Relaxed structures: MgNi4As2

Films of MgNi4As2 with (001) faces were cut to different thicknesses. Each has the bulk's composition, and bare surfaces. Indices refer to the conventional cell of the ordered crystal (P42/mnm). The in-plane lattice was held at the bulk's, and all atoms relaxed.

MgNi4As2 (P42/mnm), relaxed in PBEsol:
{"group": "P4_2/mnm", "cell": {"a": 7.092, "c": 3.658}, "sites": [["As", "4f", 0.2257, 0.7743, 0.5], ["Mg", "2a", 0, 0, 0], ["Ni", "8i", 0.0805, 0.3365, 0.5]]}

MgNi4As2 (P42/mnm), relaxed in r2SCAN+rVV10:
{"group": "P4_2/mnm", "cell": {"a": 7.106, "c": 3.648}, "sites": [["As", "4f", 0.2258, 0.7742, 0.5], ["Mg", "2a", 0, 0, 0], ["Ni", "8i", 0.0794, 0.3358, 0.5]]}

The (001) surface of MgNi4As2 (P42/mnm), 3.7 Å film, relaxed in r2SCAN:
14
Lattice="7.1312 0 0 0 7.1312 0 0 0 14.829" pbc="T T F"
As 5.679 1.452 6.198
As 1.452 5.679 6.198
Ni 2.238 0.571 6.837
Ni 0.571 2.238 6.837
Mg 3.566 3.566 6.782
Ni 6.56 4.893 6.837
Ni 4.893 6.56 6.837
Mg 0 0 8.047
Ni 4.136 1.328 7.992
Ni 5.804 2.995 7.992
Ni 1.328 4.136 7.992
Ni 2.995 5.804 7.992
As 2.114 2.114 8.631
As 5.018 5.018 8.631

The (001) surface of MgNi4As2 (P42/mnm), 3.7 Å film, relaxed in PBEsol:
14
Lattice="7.0924 0 0 0 7.0924 0 0 0 14.829" pbc="T T F"
As 5.646 1.447 6.209
As 1.447 5.646 6.209
Ni 2.25 0.581 6.807
Ni 0.581 2.25 6.807
Mg 3.546 3.546 6.773
Ni 6.511 4.842 6.807
Ni 4.842 6.511 6.807
Ni 4.127 1.296 8.022
Ni 5.796 2.965 8.022
Ni 1.296 4.127 8.022
Ni 2.965 5.796 8.022
Mg 0 0 8.056
As 2.1 2.1 8.62
As 4.993 4.993 8.62

The (001) surface of MgNi4As2 (P42/mnm), 3.7 Å film, relaxed in r2SCAN+rVV10:
14
Lattice="7.1059 0 0 0 7.1059 0 0 0 14.829" pbc="T T F"
As 5.653 1.453 6.199
As 1.453 5.653 6.199
Ni 2.24 0.573 6.823
Ni 0.573 2.24 6.823
Mg 3.553 3.553 6.78
Ni 6.533 4.866 6.823
Ni 4.866 6.533 6.823
Mg 0 0 8.049
Ni 4.126 1.313 8.006
Ni 5.793 2.98 8.006
Ni 1.313 4.126 8.006
Ni 2.98 5.793 8.006
As 2.1 2.1 8.63
As 5.006 5.006 8.63

The (001) surface of MgNi4As2 (P42/mnm), 5.5 Å film, relaxed in r2SCAN:
21
Lattice="7.1312 0 0 0 7.1312 0 0 0 16.6581" pbc="T T F"
As 5.489 1.642 6.367
As 1.642 5.489 6.367
Ni 2.399 0.512 6.673
Ni 0.512 2.399 6.673
Mg 3.566 3.566 6.661
Ni 6.619 4.732 6.673
Ni 4.732 6.619 6.673
Mg 0 0 8.329
Ni 4.156 1.22 8.329
As 1.969 1.969 8.329
Ni 5.911 2.975 8.329
Ni 1.22 4.156 8.329
As 5.162 5.162 8.329
Ni 2.975 5.911 8.329
Ni 2.399 0.512 9.985
Ni 0.512 2.399 9.985
Mg 3.566 3.566 9.997
Ni 6.619 4.732 9.985
Ni 4.732 6.619 9.985
As 5.489 1.642 10.291
As 1.642 5.489 10.291

The (001) surface of MgNi4As2 (P42/mnm), 5.5 Å film, relaxed in PBEsol:
21
Lattice="7.0924 0 0 0 7.0924 0 0 0 16.6581" pbc="T T F"
As 5.485 1.608 6.369
As 1.608 5.485 6.369
Mg 3.546 3.546 6.601
Ni 2.391 0.542 6.656
Ni 0.542 2.391 6.656
Ni 6.551 4.702 6.656
Ni 4.702 6.551 6.656
Mg 0 0 8.329
Ni 4.162 1.181 8.329
As 1.989 1.989 8.329
Ni 5.912 2.931 8.329
Ni 1.181 4.162 8.329
As 5.103 5.103 8.329
Ni 2.931 5.912 8.329
Ni 2.391 0.542 10.002
Ni 0.542 2.391 10.002
Ni 6.551 4.702 10.002
Ni 4.702 6.551 10.002
Mg 3.546 3.546 10.057
As 5.485 1.608 10.289
As 1.608 5.485 10.289

The (001) surface of MgNi4As2 (P42/mnm), 5.5 Å film, relaxed in r2SCAN+rVV10:
21
Lattice="7.1059 0 0 0 7.1059 0 0 0 16.6581" pbc="T T F"
As 5.479 1.627 6.366
As 1.627 5.479 6.366
Mg 3.553 3.553 6.639
Ni 2.395 0.523 6.668
Ni 0.523 2.395 6.668
Ni 6.583 4.711 6.668
Ni 4.711 6.583 6.668
Mg 0 0 8.329
Ni 4.15 1.205 8.329
As 1.973 1.973 8.329
Ni 5.901 2.955 8.329
Ni 1.205 4.15 8.329
As 5.133 5.133 8.329
Ni 2.955 5.901 8.329
Ni 2.395 0.523 9.99
Ni 0.523 2.395 9.99
Mg 3.553 3.553 10.019
Ni 6.583 4.711 9.99
Ni 4.711 6.583 9.99
As 5.479 1.627 10.292
As 1.627 5.479 10.292

The (001) surface of MgNi4As2 (P42/mnm), 7.3 Å film, relaxed in r2SCAN:
28
Lattice="7.1312 0 0 0 7.1312 0 0 0 18.4871" pbc="T T F"
As 5.436 1.695 6.285
As 1.695 5.436 6.285
Ni 2.393 0.536 6.655
Ni 0.536 2.393 6.655
Ni 6.596 4.738 6.655
Ni 4.738 6.596 6.655
Mg 3.566 3.566 6.776
Mg 0 0 7.691
Ni 4.14 1.168 8.304
Ni 5.963 2.992 8.304
Ni 1.168 4.14 8.304
Ni 2.992 5.963 8.304
As 1.958 1.958 8.386
As 5.173 5.173 8.386
As 5.523 1.608 10.101
As 1.608 5.523 10.101
Ni 2.397 0.574 10.183
Ni 0.574 2.397 10.183
Ni 6.557 4.734 10.183
Ni 4.734 6.557 10.183
Mg 3.566 3.566 10.797
Mg 0 0 11.711
Ni 4.101 1.173 11.832
Ni 5.958 3.03 11.832
Ni 1.173 4.101 11.832
Ni 3.03 5.958 11.832
As 1.87 1.87 12.203
As 5.261 5.261 12.203

The (001) surface of MgNi4As2 (P42/mnm), 7.3 Å film, relaxed in PBEsol:
28
Lattice="7.0924 0 0 0 7.0924 0 0 0 18.4871" pbc="T T F"
As 5.438 1.654 6.297
As 1.654 5.438 6.297
Ni 2.377 0.557 6.651
Ni 0.557 2.377 6.651
Mg 3.546 3.546 6.696
Ni 6.536 4.715 6.651
Ni 4.715 6.536 6.651
Mg 0 0 7.857
Ni 4.139 1.147 8.305
Ni 5.945 2.953 8.305
Ni 1.147 4.139 8.305
Ni 2.953 5.945 8.305
As 1.977 1.977 8.389
As 5.115 5.115 8.389
As 5.524 1.569 10.098
As 1.569 5.524 10.098
Ni 2.399 0.593 10.182
Ni 0.593 2.399 10.182
Ni 6.499 4.693 10.182
Ni 4.693 6.499 10.182
Mg 3.546 3.546 10.63
Mg 0 0 11.791
Ni 4.103 1.169 11.836
Ni 5.923 2.99 11.836
Ni 1.169 4.103 11.836
Ni 2.99 5.923 11.836
As 1.892 1.892 12.19
As 5.201 5.201 12.19

The (001) surface of MgNi4As2 (P42/mnm), 7.3 Å film, relaxed in r2SCAN+rVV10:
28
Lattice="7.1059 0 0 0 7.1059 0 0 0 18.4871" pbc="T T F"
As 5.428 1.678 6.289
As 1.678 5.428 6.289
Ni 2.385 0.543 6.658
Ni 0.543 2.385 6.658
Mg 3.553 3.553 6.739
Ni 6.563 4.721 6.658
Ni 4.721 6.563 6.658
Mg 0 0 7.75
Ni 4.133 1.159 8.307
Ni 5.947 2.973 8.307
Ni 1.159 4.133 8.307
Ni 2.973 5.947 8.307
As 1.965 1.965 8.388
As 5.141 5.141 8.388
As 5.518 1.588 10.099
As 1.588 5.518 10.099
Ni 2.394 0.58 10.18
Ni 0.58 2.394 10.18
Ni 6.526 4.712 10.18
Ni 4.712 6.526 10.18
Mg 3.553 3.553 10.737
Mg 0 0 11.748
Ni 4.096 1.168 11.829
Ni 5.938 3.01 11.829
Ni 1.168 4.096 11.829
Ni 3.01 5.938 11.829
As 1.875 1.875 12.198
As 5.231 5.231 12.198

The (001) surface of MgNi4As2 (P42/mnm), 9.1 Å film, relaxed in r2SCAN:
35
Lattice="7.1312 0 0 0 7.1312 0 0 0 20.3162" pbc="T T F"
As 5.428 1.703 6.311
As 1.703 5.428 6.311
Ni 2.409 0.506 6.676
Ni 0.506 2.409 6.676
Mg 3.566 3.566 6.732
Ni 6.625 4.722 6.676
Ni 4.722 6.625 6.676
Mg 0 0 7.668
Ni 4.145 1.21 8.344
As 1.942 1.942 8.348
Ni 5.921 2.986 8.344
Ni 1.21 4.145 8.344
As 5.19 5.19 8.348
Ni 2.986 5.921 8.344
Ni 2.447 0.572 10.158
As 5.582 1.549 10.158
Ni 0.572 2.447 10.158
Mg 3.566 3.566 10.158
Ni 6.559 4.685 10.158
As 1.549 5.582 10.158
Ni 4.685 6.559 10.158
Ni 4.145 1.21 11.972
As 1.942 1.942 11.968
Ni 5.921 2.986 11.972
Ni 1.21 4.145 11.972
As 5.19 5.19 11.968
Ni 2.986 5.921 11.972
Mg 0 0 12.648
Ni 2.409 0.506 13.641
Ni 0.506 2.409 13.641
Mg 3.566 3.566 13.584
Ni 6.625 4.722 13.641
Ni 4.722 6.625 13.641
As 5.428 1.703 14.006
As 1.703 5.428 14.006

The (001) surface of MgNi4As2 (P42/mnm), 9.1 Å film, relaxed in PBEsol:
35
Lattice="7.0924 0 0 0 7.0924 0 0 0 20.3162" pbc="T T F"
As 5.431 1.662 6.321
As 1.662 5.431 6.321
Ni 2.386 0.53 6.665
Ni 0.53 2.386 6.665
Mg 3.546 3.546 6.677
Ni 6.563 4.706 6.665
Ni 4.706 6.563 6.665
Mg 0 0 7.859
Ni 4.142 1.181 8.337
Ni 5.911 2.95 8.337
Ni 1.181 4.142 8.337
Ni 2.95 5.911 8.337
As 1.959 1.959 8.355
As 5.134 5.134 8.355
Ni 2.433 0.582 10.158
As 5.559 1.533 10.158
Ni 0.582 2.433 10.158
Mg 3.546 3.546 10.158
Ni 6.51 4.659 10.158
As 1.533 5.559 10.158
Ni 4.659 6.51 10.158
Ni 4.142 1.181 11.979
As 1.959 1.959 11.962
Ni 5.911 2.95 11.979
Ni 1.181 4.142 11.979
As 5.134 5.134 11.962
Ni 2.95 5.911 11.979
Mg 0 0 12.457
Mg 3.546 3.546 13.64
Ni 2.386 0.53 13.651
Ni 0.53 2.386 13.651
Ni 6.563 4.706 13.651
Ni 4.706 6.563 13.651
As 5.431 1.662 13.995
As 1.662 5.431 13.995

The (001) surface of MgNi4As2 (P42/mnm), 9.1 Å film, relaxed in r2SCAN+rVV10:
35
Lattice="7.1059 0 0 0 7.1059 0 0 0 20.3162" pbc="T T F"
As 5.421 1.685 6.318
As 1.685 5.421 6.318
Ni 2.398 0.516 6.676
Ni 0.516 2.398 6.676
Mg 3.553 3.553 6.708
Ni 6.59 4.708 6.676
Ni 4.708 6.59 6.676
Mg 0 0 7.751
Ni 4.138 1.197 8.346
Ni 5.909 2.968 8.346
Ni 1.197 4.138 8.346
Ni 2.968 5.909 8.346
As 1.948 1.948 8.353
As 5.158 5.158 8.353
Ni 2.438 0.576 10.158
As 5.569 1.537 10.158
Ni 0.576 2.438 10.158
Mg 3.553 3.553 10.158
Ni 6.53 4.668 10.158
As 1.537 5.569 10.158
Ni 4.668 6.53 10.158
Ni 4.138 1.197 11.97
As 1.948 1.948 11.963
Ni 5.909 2.968 11.97
Ni 1.197 4.138 11.97
As 5.158 5.158 11.963
Ni 2.968 5.909 11.97
Mg 0 0 12.565
Ni 2.398 0.516 13.64
Ni 0.516 2.398 13.64
Mg 3.553 3.553 13.608
Ni 6.59 4.708 13.64
Ni 4.708 6.59 13.64
As 5.421 1.685 13.999
As 1.685 5.421 13.999
